Relaxed structures: P63/mmc Zn(0001) on F-43m NdPdBi(110)

11 cells of Zn(0001) on 2 of NdPdBi(110), with [5-4-10] along [001]; the film is strained by +2.9% and −3.5% in the plane and +1.1% along its normal. The learned potential PET-MAD placed the film on the substrate, for up to three pairs of terminations. DFT then relaxed up to 6 Å on each side of the interface, with the rest of the substrate held and the rest of the film rigid, and the same atoms of each slab alone.

The strained slab of P63/mmc Zn(0001) alone (Zn55), relaxed in r2SCAN+rVV10:
55
Lattice="0 6.7966 0 -9.6118 0 0 0 0 22.4" pbc="T T F"
Zn -0.226 0.209 6.595
Zn -2.847 0.827 6.595
Zn -5.468 1.444 6.594
Zn -8.09 2.062 6.595
Zn -1.099 2.68 6.595
Zn -3.721 3.298 6.595
Zn -6.342 3.916 6.594
Zn -8.964 4.534 6.595
Zn -1.973 5.152 6.595
Zn -4.595 5.77 6.596
Zn -7.216 6.387 6.595
Zn -4.291 0.413 8.948
Zn -6.912 1.031 8.947
Zn -9.534 1.649 8.947
Zn -2.543 2.267 8.947
Zn -5.165 2.885 8.948
Zn -7.786 3.502 8.947
Zn -0.796 4.12 8.947
Zn -3.417 4.738 8.947
Zn -6.038 5.356 8.947
Zn -8.66 5.974 8.947
Zn -1.669 6.592 8.947
Zn -0.227 0.201 11.194
Zn -2.848 0.819 11.194
Zn -5.47 1.437 11.194
Zn -8.091 2.055 11.194
Zn -1.101 2.673 11.194
Zn -3.722 3.29 11.194
Zn -6.343 3.908 11.194
Zn -8.965 4.526 11.194
Zn -1.974 5.144 11.194
Zn -4.596 5.762 11.194
Zn -7.217 6.38 11.194
Zn -4.283 0.4 13.5
Zn -6.904 1.018 13.5
Zn -9.526 1.636 13.5
Zn -2.535 2.254 13.5
Zn -5.157 2.872 13.5
Zn -7.778 3.489 13.5
Zn -0.788 4.107 13.5
Zn -3.409 4.725 13.5
Zn -6.031 5.343 13.5
Zn -8.652 5.961 13.5
Zn -1.662 6.579 13.5
Zn -0.227 0.179 15.895
Zn -2.848 0.797 15.895
Zn -5.47 1.415 15.895
Zn -8.091 2.033 15.895
Zn -1.101 2.65 15.895
Zn -3.722 3.268 15.895
Zn -6.343 3.886 15.895
Zn -8.965 4.504 15.895
Zn -1.974 5.122 15.895
Zn -4.596 5.74 15.895
Zn -7.217 6.358 15.895
